Relaxed structures: CoS2O6F2

Sheets with different numbers of (0001) layers were taken from layered CoS2O6F2, stacked as in the bulk. Indices refer to the conventional cell of the ordered crystal (P-3). Each sheet stands free in vacuum, and its atoms and in-plane lattice relaxed.

A sheet of CoS2O6F2 (P-3), 1 layer, spin-polarized, relaxed in r2SCAN+rVV10:
11
Lattice="4.9245 0 0 -2.4623 4.2647 0 0 0 19.3132" pbc="T T F"
F 0 2.843 6.554
S 0 2.843 8.11
O 0.6 1.569 8.449
O -1.403 2.96 8.449
O 0.803 4 8.449
Co 0 0 9.657
O 1.659 0.265 10.865
O 3.866 1.305 10.865
O 1.862 2.695 10.865
S 2.462 1.422 11.203
F 2.462 1.422 12.759

A sheet of CoS2O6F2 (P-3), 1 layer, spin-polarized, relaxed in rVV10:
11
Lattice="4.9761 0 0 -2.4881 4.3094 0 0 0 19.3132" pbc="T T F"
F 0 2.873 6.491
S 0 2.873 8.086
O 0.614 1.582 8.427
O -1.425 2.987 8.427
O 0.811 4.05 8.427
Co 0 0 9.657
O 1.677 0.259 10.887
O 3.913 1.323 10.887
O 1.874 2.727 10.887
S 2.488 1.436 11.227
F 2.488 1.436 12.822

A sheet of CoS2O6F2 (P-3), 2 layers, spin-polarized, relaxed in r2SCAN+rVV10 (doubtful):
22
Lattice="4.9309 0 0 -2.4655 4.2703 0 0 0 26.0467" pbc="T T F"
F 0 2.847 6.572
S 0 2.847 8.128
O 0.598 1.572 8.466
O -1.403 2.966 8.466
O 0.805 4.002 8.466
Co 0 0 9.672
O 1.658 0.269 10.879
O 3.869 1.301 10.879
O 1.87 2.7 10.879
S 2.465 1.423 11.217
F 2.465 1.423 12.774
F 0 2.847 13.273
S 0 2.847 14.83
O 0.596 1.571 15.168
O -1.403 2.969 15.168
O 0.807 4.001 15.168
Co 0 0 16.374
O 1.661 0.268 17.58
O 3.869 1.304 17.58
O 1.867 2.698 17.58
S 2.465 1.423 17.919
F 2.465 1.423 19.474

A sheet of CoS2O6F2 (P-3), 2 layers, spin-polarized, relaxed in rVV10:
22
Lattice="4.9865 0 0 -2.4932 4.3184 0 0 0 26.0467" pbc="T T F"
F 0 2.879 6.476
S 0 2.879 8.071
O 0.611 1.587 8.411
O -1.425 2.996 8.411
O 0.813 4.055 8.411
Co 0 0 9.637
O 1.676 0.267 10.864
O 3.918 1.318 10.864
O 1.886 2.734 10.864
S 2.493 1.439 11.203
F 2.493 1.439 12.799
F 0 2.879 13.248
S 0 2.879 14.844
O 0.607 1.584 15.183
O -1.425 3.001 15.183
O 0.818 4.052 15.183
Co 0 0 16.41
O 1.68 0.264 17.636
O 3.918 1.323 17.636
O 1.882 2.732 17.636
S 2.493 1.439 17.976
F 2.493 1.439 19.571
